Relaxed structures from a DFT study of the CsCl-type RhAl(110) / 8 O atoms per nm² / CsCl-type RhAl(110) junction

They can include metastable forms and reference structures, such as a clean host or a free molecule. Learned potentials proposed many of the starting structures, and made any amorphous part.

The stack (Al53O5Rh53), relaxed in r2SCAN under constraints:
111
Lattice="7.296 0 0 2.432 8.5984 0 0 0 35" pbc="T T F"
Rh 3.648 0 6.5
Al 6.08 0.86 6.5
Rh 1.216 1.72 6.5
Al 3.648 2.58 6.5
Rh 6.08 3.439 6.5
Al 1.216 4.299 6.5
Rh 3.648 5.159 6.5
Al 6.08 6.019 6.5
Rh 8.512 6.879 6.5
Al 3.648 7.739 6.5
Rh 0 0 8.606
Al 2.432 0.86 8.606
Rh 4.864 1.72 8.606
Al 7.296 2.58 8.606
Rh 2.432 3.439 8.606
Al 4.864 4.299 8.606
Rh 7.296 5.159 8.606
Al 2.432 6.019 8.606
Rh 4.864 6.879 8.606
Al 7.296 7.739 8.606
Rh 3.657 0.001 10.706
Al 6.09 0.851 10.717
Rh 1.223 1.72 10.694
Al 3.652 2.579 10.704
Rh 6.078 3.447 10.696
Al 8.509 4.3 10.704
Rh 3.645 5.161 10.692
Al 6.065 6.026 10.729
Rh 8.499 6.867 10.696
Al 3.649 7.736 10.715
Rh 7.28 0.002 12.784
Al 2.441 0.814 12.821
Rh 4.869 1.723 12.792
Al 7.269 2.584 12.774
Rh 2.446 3.448 12.762
Al 4.837 4.312 12.838
Rh 7.276 5.14 12.807
Al 2.44 6.035 12.792
Rh 4.864 6.869 12.808
Al 7.308 7.711 12.842
Rh 1.27 1.851 14.715
Al 3.616 2.589 14.941
Rh 6.033 3.422 14.901
Rh 3.567 5.137 14.878
Rh 8.517 6.76 14.872
Rh 6.132 8.583 14.899
Al 6.07 0.798 14.951
Al 8.472 4.279 15.001
Al 6.057 6.029 14.963
O 3.079 6.895 16.069
O 7.447 0.846 16.177
Al 4.101 8.39 16.195
Rh 4.643 1.656 17.043
Al 4.768 4.211 17.008
Al 7.144 7.607 17.041
Al 7.133 2.402 17.101
Rh 2.278 3.302 17.073
Rh 7.212 4.999 17.067
Al 2.965 6.843 17.867
O 8.75 7.861 17.935
O 4.413 5.742 17.95
O 4.059 8.281 18
Al 3.433 2.299 19.145
Al 5.865 0.57 19.165
Rh 1.066 1.43 19.248
Rh 5.862 3.144 19.218
Al 8.269 3.95 19.19
Al 5.789 5.772 19.173
Rh 5.84 8.392 19.236
Rh 3.309 4.732 19.421
Rh 8.144 6.442 19.385
Al 2.154 0.509 21.339
Rh 4.623 1.405 21.323
Al 7.065 2.232 21.292
Al 7 7.444 21.324
Rh 9.453 8.272 21.345
Rh 2.164 3.097 21.384
Al 4.623 3.968 21.357
Rh 7.02 4.806 21.361
Al 2.17 5.712 21.363
Rh 4.608 6.55 21.361
Al 5.831 0.526 23.417
Al 3.39 2.246 23.438
Rh 5.817 3.099 23.442
Al 8.242 3.966 23.442
Al 5.805 5.694 23.426
Rh 8.236 6.549 23.448
Al 3.383 7.412 23.436
Rh 5.826 8.281 23.449
Rh 0.959 1.39 23.453
Rh 3.379 4.826 23.458
Al 2.168 0.53 25.54
Rh 4.6 1.39 25.54
Al 7.032 2.249 25.54
Rh 2.168 3.109 25.54
Al 4.6 3.969 25.54
Rh 7.032 4.829 25.54
Al 2.168 5.689 25.54
Rh 4.6 6.549 25.54
Al 7.032 7.408 25.54
Rh 9.464 8.268 25.54
Al 5.816 0.53 27.646
Rh 0.952 1.39 27.646
Al 3.384 2.249 27.646
Rh 5.816 3.109 27.646
Al 8.248 3.969 27.646
Rh 3.384 4.829 27.646
Al 5.816 5.689 27.646
Rh 8.248 6.549 27.646
Al 3.384 7.408 27.646
Rh 5.816 8.268 27.646

The stack (Al53O5Rh53), relaxed in r2SCAN under constraints:
111
Lattice="7.296 0 0 2.432 8.5984 0 0 0 35" pbc="T T F"
Rh 3.648 0 6.5
Al 6.08 0.86 6.5
Rh 1.216 1.72 6.5
Al 3.648 2.58 6.5
Rh 6.08 3.439 6.5
Al 1.216 4.299 6.5
Rh 3.648 5.159 6.5
Al 6.08 6.019 6.5
Rh 8.512 6.879 6.5
Al 3.648 7.739 6.5
Rh 0 0 8.606
Al 2.432 0.86 8.606
Rh 4.864 1.72 8.606
Al 7.296 2.58 8.606
Rh 2.432 3.439 8.606
Al 4.864 4.299 8.606
Rh 7.296 5.159 8.606
Al 2.432 6.019 8.606
Rh 4.864 6.879 8.606
Al 7.296 7.739 8.606
Rh 3.663 0.005 10.701
Al 6.092 0.855 10.721
Rh 1.211 1.711 10.697
Al 3.651 2.578 10.703
Rh 6.076 3.43 10.687
Al 8.496 4.308 10.715
Rh 3.646 5.16 10.688
Al 6.081 6.023 10.704
Rh 8.511 6.898 10.704
Al 3.657 7.739 10.73
Rh 2.427 3.427 12.741
Al 2.438 0.863 12.797
Rh 4.904 1.728 12.789
Al 7.313 2.601 12.838
Al 4.909 4.305 12.789
Rh 7.283 5.173 12.777
Al 2.388 6.041 12.785
Rh 4.855 6.895 12.791
Rh 0.016 0.017 12.854
Al 7.272 7.731 12.89
Rh 3.552 4.995 14.69
Rh 3.709 0.177 14.888
Rh 1.277 1.848 14.886
Rh 6.084 3.47 14.923
Al 8.443 4.358 14.928
Al 3.704 7.492 14.935
Al 6.117 0.9 14.987
Al 3.697 2.597 14.967
Rh 8.524 6.912 14.952
O 1.846 0.119 16.058
O 4.253 6.157 16.251
Al 7.32 2.674 17.038
Al 4.981 4.611 16.984
Al 2.502 6.049 16.951
Al 7.266 7.831 17.027
Rh 4.882 1.881 17.084
Rh 2.538 3.561 17.076
Rh 7.438 5.231 17.109
Al 4.131 8.507 17.802
O 0.327 1.084 17.926
O 5.676 7.589 17.957
O 3.056 7.17 18.212
Al 6.242 1.067 19.177
Al 3.776 2.875 19.206
Rh 6.161 3.696 19.221
Al 1.292 4.52 19.194
Al 6.136 6.276 19.185
Rh 3.69 5.38 19.344
Rh 3.865 0.403 19.404
Rh 1.417 2.094 19.427
Rh 8.554 7.066 19.355
Al 4.962 4.57 21.349
Rh 0.09 0.272 21.395
Al 2.532 1.104 21.383
Rh 4.988 2.018 21.391
Al 7.387 2.852 21.371
Rh 2.545 3.713 21.419
Rh 7.375 5.412 21.37
Al 2.548 6.307 21.399
Rh 4.978 7.137 21.388
Al 7.405 7.997 21.379
Rh 3.76 0.271 23.484
Al 6.196 1.125 23.461
Rh 1.326 1.99 23.49
Al 3.759 2.848 23.477
Rh 6.186 3.712 23.482
Al 1.314 4.567 23.472
Rh 3.745 5.424 23.495
Al 6.169 6.29 23.459
Rh 8.605 7.137 23.491
Al 3.752 8.006 23.469
Rh 0.103 0.267 25.577
Al 2.535 1.127 25.577
Rh 4.967 1.986 25.577
Al 7.399 2.846 25.577
Rh 2.535 3.706 25.577
Al 4.967 4.566 25.577
Rh 7.399 5.426 25.577
Al 2.535 6.286 25.577
Rh 4.967 7.145 25.577
Al 7.399 8.005 25.577
Rh 3.751 0.267 27.683
Al 6.183 1.127 27.683
Rh 1.319 1.986 27.683
Al 3.751 2.846 27.683
Rh 6.183 3.706 27.683
Al 1.319 4.566 27.683
Rh 3.751 5.426 27.683
Al 6.183 6.286 27.683
Rh 8.615 7.145 27.683
Al 3.751 8.005 27.683

The stack (Al53O5Rh53), relaxed in r2SCAN under constraints:
111
Lattice="7.296 0 0 2.432 8.5984 0 0 0 35" pbc="T T F"
Rh 3.648 0 6.5
Al 6.08 0.86 6.5
Rh 1.216 1.72 6.5
Al 3.648 2.58 6.5
Rh 6.08 3.439 6.5
Al 1.216 4.299 6.5
Rh 3.648 5.159 6.5
Al 6.08 6.019 6.5
Rh 8.512 6.879 6.5
Al 3.648 7.739 6.5
Rh 0 0 8.606
Al 2.432 0.86 8.606
Rh 4.864 1.72 8.606
Al 7.296 2.58 8.606
Rh 2.432 3.439 8.606
Al 4.864 4.299 8.606
Rh 7.296 5.159 8.606
Al 2.432 6.019 8.606
Rh 4.864 6.879 8.606
Al 7.296 7.739 8.606
Rh 3.66 0.001 10.697
Al 6.091 0.855 10.718
Rh 1.222 1.725 10.691
Al 3.653 2.585 10.705
Rh 6.079 3.45 10.703
Al 8.506 4.303 10.708
Rh 3.642 5.16 10.693
Al 6.067 6.024 10.729
Rh 8.504 6.865 10.698
Al 3.652 7.735 10.71
Rh 7.292 0 12.783
Al 2.431 0.839 12.783
Rh 4.877 1.743 12.778
Al 7.271 2.585 12.791
Rh 2.437 3.457 12.768
Rh 7.274 5.141 12.825
Al 2.453 6.038 12.809
Rh 4.879 6.876 12.801
Al 7.33 7.703 12.823
Al 4.834 4.318 12.853
Rh 1.286 1.828 14.729
Rh 3.757 0.115 14.758
Al 3.62 2.607 14.942
Rh 6.03 3.403 14.932
Rh 3.545 5.11 14.91
Rh 8.504 6.754 14.897
Al 6.118 0.783 14.96
Al 8.436 4.272 15.032
Al 6.035 5.965 14.987
O 3.044 6.809 16.15
O 7.495 0.786 16.192
O 5.581 7.276 16.191
Al 4.079 8.29 16.271
Rh 4.676 1.615 17.021
Al 7.159 2.343 17.109
Rh 2.293 3.303 17.055
Al 4.706 4.177 17.102
Al 7.166 7.549 17.09
Rh 7.129 4.9 17.167
Al 2.951 6.751 17.957
O 8.758 7.821 17.978
O 4.05 8.193 18.072
Al 3.463 2.282 19.129
Al 5.871 0.551 19.166
Rh 5.903 3.106 19.219
Al 8.344 3.924 19.196
Al 5.771 5.722 19.206
Rh 1.093 1.402 19.261
Rh 3.448 4.794 19.281
Rh 5.848 8.346 19.273
Rh 8.144 6.399 19.41
Rh 4.654 1.385 21.321
Al 7.098 2.208 21.294
Al 4.653 3.954 21.332
Al 2.232 5.677 21.329
Al 7.037 7.417 21.341
Al 2.186 0.493 21.352
Rh 2.22 3.08 21.367
Rh 7.063 4.769 21.372
Rh 4.639 6.538 21.362
Rh 9.483 8.249 21.352
Al 5.864 0.5 23.418
Al 3.429 2.222 23.438
Rh 5.852 3.072 23.44
Al 8.282 3.939 23.44
Rh 3.415 4.799 23.448
Al 5.842 5.664 23.424
Rh 8.276 6.519 23.446
Al 3.415 7.384 23.436
Rh 5.857 8.253 23.449
Rh 0.994 1.365 23.454
Al 2.203 0.501 25.538
Rh 4.635 1.361 25.538
Al 7.067 2.221 25.538
Rh 2.203 3.081 25.538
Al 4.635 3.941 25.538
Rh 7.067 4.801 25.538
Al 2.203 5.66 25.538
Rh 4.635 6.52 25.538
Al 7.067 7.38 25.538
Rh 9.499 8.24 25.538
Al 5.851 0.501 27.645
Rh 0.987 1.361 27.645
Al 3.419 2.221 27.645
Rh 5.851 3.081 27.645
Al 8.283 3.941 27.645
Rh 3.419 4.801 27.645
Al 5.851 5.66 27.645
Rh 8.283 6.52 27.645
Al 3.419 7.38 27.645
Rh 5.851 8.24 27.645

The stack (Al48O5Rh48), relaxed in r2SCAN under constraints:
101
Lattice="7.296 0 0 2.432 8.5984 0 0 0 35" pbc="T T F"
Rh 3.648 0 6.5
Al 6.08 0.86 6.5
Rh 1.216 1.72 6.5
Al 3.648 2.58 6.5
Rh 6.08 3.439 6.5
Al 1.216 4.299 6.5
Rh 3.648 5.159 6.5
Al 6.08 6.019 6.5
Rh 8.512 6.879 6.5
Al 3.648 7.739 6.5
Rh 0 0 8.606
Al 2.432 0.86 8.606
Rh 4.864 1.72 8.606
Al 7.296 2.58 8.606
Rh 2.432 3.439 8.606
Al 4.864 4.299 8.606
Rh 7.296 5.159 8.606
Al 2.432 6.019 8.606
Rh 4.864 6.879 8.606
Al 7.296 7.739 8.606
Rh 8.493 6.867 10.644
Rh 3.625 0.023 10.706
Al 6.042 0.873 10.675
Rh 1.222 1.722 10.728
Al 3.643 2.589 10.743
Rh 6.097 3.448 10.739
Al 1.228 4.303 10.688
Rh 3.683 5.161 10.688
Al 6.087 6.04 10.737
Al 3.679 7.716 10.668
Rh 9.637 8.435 12.579
Rh 4.861 1.745 12.837
Al 7.27 2.458 12.812
Rh 2.502 3.551 12.783
Rh 7.374 5.285 12.767
Rh 4.89 6.911 12.807
Al 7.269 7.759 12.845
Al 4.903 4.328 12.879
Al 2.506 6.039 12.886
Al 2.346 0.857 13.089
O 0.727 1.13 13.966
O 7.92 3.624 13.971
Al 6.338 0.759 14.814
Rh 3.879 0.109 14.988
Al 3.69 2.713 14.993
Rh 3.705 5.284 14.953
Al 6.114 6.143 14.97
Rh 8.618 6.918 14.971
Al 7.802 3.346 15.705
O 6.424 4.518 15.842
O 2.055 2.433 15.861
O 6.771 1.955 16.049
Al 2.516 1.068 17.028
Al 5.065 4.513 17.097
Al 2.641 6.332 17.072
Al 7.432 7.94 17.099
Rh 4.966 1.892 17.227
Rh 5.025 7.125 17.152
Rh 7.352 0.235 17.29
Rh 2.702 3.832 17.307
Rh 7.563 5.508 17.327
Al 3.806 8.003 19.242
Rh 3.789 0.254 19.269
Al 6.25 1.142 19.299
Rh 1.392 1.977 19.287
Al 3.821 2.825 19.265
Rh 6.233 3.704 19.293
Al 1.378 4.537 19.287
Rh 3.826 5.443 19.297
Al 6.224 6.289 19.26
Rh 8.687 7.135 19.319
Rh 0.157 0.258 21.393
Al 2.581 1.125 21.352
Rh 5.017 1.972 21.389
Al 7.462 2.839 21.363
Rh 2.605 3.702 21.387
Al 5.039 4.558 21.356
Rh 7.462 5.423 21.388
Al 2.602 6.28 21.375
Rh 5.029 7.146 21.379
Al 7.453 8 21.363
Rh 3.81 0.261 23.474
Al 6.242 1.12 23.474
Rh 1.378 1.98 23.474
Al 3.81 2.84 23.474
Rh 6.242 3.7 23.474
Al 1.378 4.56 23.474
Rh 3.81 5.42 23.474
Al 6.242 6.279 23.474
Rh 8.674 7.139 23.474
Al 3.81 7.999 23.474
Rh 0.162 0.261 25.58
Al 2.594 1.12 25.58
Rh 5.026 1.98 25.58
Al 7.458 2.84 25.58
Rh 2.594 3.7 25.58
Al 5.026 4.56 25.58
Rh 7.458 5.42 25.58
Al 2.594 6.279 25.58
Rh 5.026 7.139 25.58
Al 7.458 7.999 25.58

The stack (Al53O5Rh53), relaxed in r2SCAN under constraints:
111
Lattice="7.296 0 0 2.432 8.5984 0 0 0 35" pbc="T T F"
Rh 3.648 0 6.5
Al 6.08 0.86 6.5
Rh 1.216 1.72 6.5
Al 3.648 2.58 6.5
Rh 6.08 3.439 6.5
Al 1.216 4.299 6.5
Rh 3.648 5.159 6.5
Al 6.08 6.019 6.5
Rh 8.512 6.879 6.5
Al 3.648 7.739 6.5
Rh 0 0 8.606
Al 2.432 0.86 8.606
Rh 4.864 1.72 8.606
Al 7.296 2.58 8.606
Rh 2.432 3.439 8.606
Al 4.864 4.299 8.606
Rh 7.296 5.159 8.606
Al 2.432 6.019 8.606
Rh 4.864 6.879 8.606
Al 7.296 7.739 8.606
Rh 3.66 0.007 10.701
Al 6.096 0.853 10.726
Rh 1.225 1.714 10.691
Al 3.658 2.566 10.711
Rh 6.072 3.425 10.693
Al 8.496 4.294 10.702
Rh 3.641 5.156 10.687
Al 6.063 6.024 10.718
Rh 8.502 6.881 10.692
Al 3.65 7.741 10.717
Rh 2.423 3.41 12.745
Rh 7.287 0.003 12.799
Al 2.425 0.822 12.832
Rh 4.896 1.727 12.821
Al 7.302 2.563 12.837
Al 4.868 4.299 12.798
Rh 7.261 5.131 12.759
Al 2.426 6.037 12.767
Rh 4.877 6.88 12.797
Al 7.278 7.747 12.831
Rh 3.529 5.065 14.72
Rh 8.394 6.714 14.741
Rh 3.781 0.105 14.933
Rh 1.271 1.787 14.896
Al 3.715 2.643 14.912
Rh 6.097 3.505 14.924
Al 8.485 4.278 14.874
Al 6.285 0.745 15.077
Al 5.902 6.177 15.081
O 1.945 0.128 16.229
O 9.229 7.889 16.242
O 4.374 6.152 16.261
Rh 5.007 1.929 17.039
Al 7.392 2.758 17.042
Rh 2.496 3.618 16.997
Rh 7.385 5.275 17.002
Al 4.909 4.555 17.062
Al 7.571 7.841 17.052
Al 2.721 1.28 17.24
Al 3.512 7.53 17.216
O 0.227 0.005 18.467
O 4.811 7.107 18.475
Al 6.189 1.02 19.103
Al 1.352 4.47 19.117
Al 6.232 6.191 19.066
Rh 3.802 0.227 19.233
Al 3.76 2.83 19.179
Rh 6.193 3.609 19.167
Rh 1.356 1.903 19.253
Rh 3.715 5.331 19.317
Rh 8.605 6.981 19.303
Al 2.539 1.007 21.294
Rh 4.987 1.902 21.284
Al 7.397 2.748 21.286
Rh 2.534 3.603 21.316
Al 4.976 4.477 21.283
Rh 7.389 5.305 21.283
Al 2.55 6.202 21.335
Al 7.412 7.899 21.292
Rh 0.107 0.175 21.368
Rh 4.987 7.053 21.363
Rh 3.777 0.183 23.406
Al 6.204 1.027 23.393
Rh 1.338 1.9 23.409
Al 3.764 2.747 23.396
Rh 6.189 3.608 23.397
Al 1.32 4.468 23.399
Rh 3.753 5.316 23.413
Al 6.182 6.191 23.389
Rh 8.611 7.036 23.41
Al 3.765 7.909 23.411
Rh 0.114 0.169 25.499
Al 2.546 1.029 25.499
Rh 4.978 1.889 25.499
Al 7.41 2.749 25.499
Rh 2.546 3.609 25.499
Al 4.978 4.468 25.499
Rh 7.41 5.328 25.499
Al 2.546 6.188 25.499
Rh 4.978 7.048 25.499
Al 7.41 7.908 25.499
Rh 3.762 0.169 27.605
Al 6.194 1.029 27.605
Rh 1.33 1.889 27.605
Al 3.762 2.749 27.605
Rh 6.194 3.609 27.605
Al 1.33 4.468 27.605
Rh 3.762 5.328 27.605
Al 6.194 6.188 27.605
Rh 8.626 7.048 27.605
Al 3.762 7.908 27.605

The stack (Al53O5Rh53), relaxed in r2SCAN under constraints:
111
Lattice="7.296 0 0 2.432 8.5984 0 0 0 35" pbc="T T F"
Rh 3.648 0 6.5
Al 6.08 0.86 6.5
Rh 1.216 1.72 6.5
Al 3.648 2.58 6.5
Rh 6.08 3.439 6.5
Al 1.216 4.299 6.5
Rh 3.648 5.159 6.5
Al 6.08 6.019 6.5
Rh 8.512 6.879 6.5
Al 3.648 7.739 6.5
Rh 0 0 8.606
Al 2.432 0.86 8.606
Rh 4.864 1.72 8.606
Al 7.296 2.58 8.606
Rh 2.432 3.439 8.606
Al 4.864 4.299 8.606
Rh 7.296 5.159 8.606
Al 2.432 6.019 8.606
Rh 4.864 6.879 8.606
Al 7.296 7.739 8.606
Rh 3.643 0.002 10.705
Al 6.084 0.87 10.709
Rh 1.223 1.721 10.706
Al 3.665 2.579 10.716
Rh 6.081 3.433 10.697
Al 8.508 4.294 10.702
Rh 3.648 5.161 10.699
Al 6.071 6.017 10.706
Rh 8.507 6.887 10.701
Al 3.644 7.743 10.714
Rh 0.005 0.006 12.828
Al 2.455 0.875 12.815
Rh 4.92 1.741 12.812
Rh 2.454 3.447 12.789
Al 4.872 4.297 12.832
Rh 7.259 5.125 12.761
Al 2.432 5.999 12.778
Rh 4.846 6.893 12.827
Al 7.265 7.775 12.783
Al 7.319 2.573 12.86
Rh 8.358 6.722 14.698
Rh 3.75 0.151 14.819
Rh 1.312 1.818 14.914
Rh 6.11 3.446 14.936
Rh 3.651 5.203 14.914
Al 3.529 7.704 14.924
Al 3.707 2.653 15.031
Al 1.238 4.274 14.951
Al 6.023 6.052 14.991
Al 6.116 0.807 15.186
O 2.045 0.039 16.082
O 9.325 7.963 16.069
Al 2.26 6.253 16.915
Rh 7.322 5.144 17.016
Rh 4.931 1.966 17.142
Al 7.397 2.625 17.099
Rh 2.519 3.679 17.131
Al 4.907 4.453 17.101
Al 4.281 8.43 17.816
O 0.463 1.02 17.979
O 5.795 7.558 18.051
O 3.215 7.054 18.165
Al 6.354 1.045 19.209
Al 1.347 4.537 19.214
Al 6.274 6.282 19.175
Al 3.852 2.852 19.266
Rh 6.256 3.682 19.269
Rh 4.006 0.378 19.42
Rh 1.512 2.096 19.449
Rh 3.784 5.348 19.354
Rh 8.741 7.027 19.442
Rh 0.223 0.273 21.431
Al 2.667 1.092 21.392
Rh 5.107 2.011 21.432
Al 7.503 2.846 21.406
Rh 2.656 3.706 21.449
Al 5.068 4.569 21.375
Rh 7.48 5.405 21.401
Al 2.67 6.292 21.437
Rh 5.091 7.126 21.422
Al 7.524 7.996 21.403
Rh 3.878 0.264 23.517
Al 6.315 1.118 23.493
Rh 1.445 1.983 23.522
Al 3.873 2.84 23.506
Rh 6.3 3.708 23.516
Al 1.426 4.56 23.503
Rh 3.858 5.414 23.531
Al 6.282 6.285 23.489
Rh 8.72 7.129 23.521
Al 3.872 7.998 23.498
Rh 0.219 0.26 25.609
Al 2.651 1.12 25.609
Rh 5.083 1.979 25.609
Al 7.515 2.839 25.609
Rh 2.651 3.699 25.609
Al 5.083 4.559 25.609
Rh 7.515 5.419 25.609
Al 2.651 6.279 25.609
Rh 5.083 7.138 25.609
Al 7.515 7.998 25.609
Rh 3.867 0.26 27.715
Al 6.299 1.12 27.715
Rh 1.435 1.979 27.715
Al 3.867 2.839 27.715
Rh 6.299 3.699 27.715
Al 1.435 4.559 27.715
Rh 3.867 5.419 27.715
Al 6.299 6.279 27.715
Rh 8.731 7.138 27.715
Al 3.867 7.998 27.715

The stack (Al48O5Rh48), relaxed in r2SCAN under constraints:
101
Lattice="7.296 0 0 2.432 8.5984 0 0 0 35" pbc="T T F"
Rh 3.648 0 6.5
Al 6.08 0.86 6.5
Rh 1.216 1.72 6.5
Al 3.648 2.58 6.5
Rh 6.08 3.439 6.5
Al 1.216 4.299 6.5
Rh 3.648 5.159 6.5
Al 6.08 6.019 6.5
Rh 8.512 6.879 6.5
Al 3.648 7.739 6.5
Rh 0 0 8.606
Al 2.432 0.86 8.606
Rh 4.864 1.72 8.606
Al 7.296 2.58 8.606
Rh 2.432 3.439 8.606
Al 4.864 4.299 8.606
Rh 7.296 5.159 8.606
Al 2.432 6.019 8.606
Rh 4.864 6.879 8.606
Al 7.296 7.739 8.606
Al 6.057 0.847 10.698
Rh 1.211 1.714 10.726
Al 3.679 2.544 10.671
Rh 6.099 3.427 10.726
Al 8.514 4.319 10.671
Rh 3.685 5.193 10.664
Al 6.074 6.021 10.721
Rh 8.493 6.873 10.686
Al 3.625 7.748 10.749
Rh 6.026 8.577 10.706
Rh 2.589 3.592 12.599
Rh 4.764 1.573 12.717
Al 7.417 2.615 12.816
Rh 7.295 5.115 12.813
Al 2.41 6.045 12.84
Rh 4.834 6.874 12.836
Rh 9.624 8.502 12.813
Al 4.924 4.267 12.881
Al 7.234 7.666 12.916
Al 2.393 0.914 13.063
O 6.472 1.678 13.975
O 1.622 2.352 13.966
Al 1.388 4.065 14.807
Rh 3.621 5.175 14.909
Al 6.036 5.872 14.995
Rh 8.425 6.644 15.024
Al 3.549 7.695 14.99
Rh 6.016 8.36 15.032
Al 6.666 1.888 15.71
O 0.759 0.701 15.872
O 5.153 2.761 15.943
O 7.73 3.266 16.059
Al 2.161 0.677 17.104
Al 4.671 4.04 17.064
Al 2.302 5.785 17.103
Rh 7.163 4.972 17.246
Rh 4.69 6.64 17.161
Al 7.093 7.469 17.156
Rh 4.508 1.345 17.313
Rh 2.204 3.294 17.334
Rh 9.435 8.226 17.341
Al 5.847 0.631 19.284
Rh 0.995 1.45 19.324
Al 3.422 2.326 19.295
Rh 5.855 3.195 19.313
Al 8.277 4.029 19.33
Rh 3.466 4.916 19.293
Al 5.878 5.752 19.266
Rh 8.29 6.616 19.34
Al 3.443 7.475 19.298
Rh 5.839 8.31 19.324
Al 2.199 0.605 21.385
Rh 4.636 1.459 21.408
Al 7.074 2.323 21.39
Rh 2.226 3.192 21.413
Al 4.664 4.036 21.38
Rh 7.088 4.907 21.423
Al 2.224 5.761 21.394
Rh 4.645 6.613 21.408
Al 7.073 7.481 21.397
Rh 9.501 8.338 21.413
Al 5.863 0.603 23.501
Rh 0.999 1.463 23.501
Al 3.431 2.323 23.501
Rh 5.863 3.183 23.501
Al 8.295 4.043 23.501
Rh 3.431 4.903 23.501
Al 5.863 5.762 23.501
Rh 8.295 6.622 23.501
Al 3.431 7.482 23.501
Rh 5.863 8.342 23.501
Al 2.215 0.603 25.607
Rh 4.647 1.463 25.607
Al 7.079 2.323 25.607
Rh 2.215 3.183 25.607
Al 4.647 4.043 25.607
Rh 7.079 4.903 25.607
Al 2.215 5.762 25.607
Rh 4.647 6.622 25.607
Al 7.079 7.482 25.607
Rh 9.511 8.342 25.607

The stack (Al53O5Rh53), relaxed in r2SCAN under constraints:
111
Lattice="7.296 0 0 2.432 8.5984 0 0 0 35" pbc="T T F"
Rh 3.648 0 6.5
Al 6.08 0.86 6.5
Rh 1.216 1.72 6.5
Al 3.648 2.58 6.5
Rh 6.08 3.439 6.5
Al 1.216 4.299 6.5
Rh 3.648 5.159 6.5
Al 6.08 6.019 6.5
Rh 8.512 6.879 6.5
Al 3.648 7.739 6.5
Rh 0 0 8.606
Al 2.432 0.86 8.606
Rh 4.864 1.72 8.606
Al 7.296 2.58 8.606
Rh 2.432 3.439 8.606
Al 4.864 4.299 8.606
Rh 7.296 5.159 8.606
Al 2.432 6.019 8.606
Rh 4.864 6.879 8.606
Al 7.296 7.739 8.606
Rh 3.649 0.002 10.691
Al 6.084 0.864 10.717
Rh 1.212 1.713 10.688
Al 3.665 2.578 10.708
Rh 6.076 3.432 10.69
Al 8.497 4.305 10.722
Rh 3.654 5.162 10.689
Al 6.076 6.013 10.723
Rh 8.511 6.89 10.697
Al 3.653 7.732 10.731
Rh 2.468 3.432 12.732
Al 2.416 0.87 12.784
Rh 4.905 1.739 12.794
Al 7.305 2.59 12.844
Rh 7.27 5.131 12.782
Al 2.428 6.01 12.79
Rh 4.845 6.906 12.812
Al 7.241 7.745 12.811
Rh 9.711 8.597 12.822
Al 4.902 4.325 12.877
Rh 8.342 6.744 14.747
Rh 3.744 0.225 14.817
Rh 1.28 1.822 14.846
Al 8.492 4.285 14.916
Rh 3.555 5.132 14.862
Al 3.69 2.65 14.98
Rh 6.11 3.402 14.983
Al 3.747 7.658 14.957
Al 6.193 0.767 15.106
O 9.541 7.963 15.995
O 4.824 8.162 16.342
Al 2.37 6.186 16.839
Al 4.897 4.507 16.981
Al 6.591 7.697 16.996
Rh 4.87 1.819 17.088
Al 7.365 2.549 17.068
Rh 2.523 3.557 17.1
Rh 7.512 5.064 17.108
O 5.731 6.1 17.433
O 0.332 0.925 17.918
Al 4.174 8.397 18.011
O 3.213 6.933 18.199
Al 6.209 0.89 19.156
Al 3.78 2.693 19.205
Al 1.295 4.376 19.231
Rh 3.82 0.142 19.3
Rh 6.19 3.508 19.255
Al 6.125 6.154 19.265
Rh 8.596 6.884 19.339
Rh 1.408 1.949 19.431
Rh 3.66 5.195 19.4
Al 7.4 7.831 21.347
Rh 0.087 0.108 21.387
Al 2.546 0.919 21.36
Rh 4.988 1.831 21.404
Al 7.388 2.678 21.389
Rh 2.553 3.527 21.434
Al 4.965 4.391 21.355
Rh 7.377 5.241 21.384
Al 2.531 6.139 21.406
Rh 4.963 6.967 21.395
Rh 3.761 0.099 23.485
Al 6.198 0.952 23.465
Rh 1.328 1.816 23.493
Al 3.763 2.674 23.484
Rh 6.19 3.547 23.494
Al 1.32 4.396 23.48
Rh 3.75 5.258 23.498
Al 6.171 6.125 23.464
Rh 8.603 6.969 23.491
Al 3.749 7.839 23.471
Rh 0.106 0.099 25.582
Al 2.538 0.958 25.582
Rh 4.97 1.818 25.582
Al 7.402 2.678 25.582
Rh 2.538 3.538 25.582
Al 4.97 4.398 25.582
Rh 7.402 5.258 25.582
Al 2.538 6.117 25.582
Rh 4.97 6.977 25.582
Al 7.402 7.837 25.582
Rh 3.754 0.099 27.688
Al 6.186 0.958 27.688
Rh 1.322 1.818 27.688
Al 3.754 2.678 27.688
Rh 6.186 3.538 27.688
Al 1.322 4.398 27.688
Rh 3.754 5.258 27.688
Al 6.186 6.117 27.688
Rh 8.618 6.977 27.688
Al 3.754 7.837 27.688
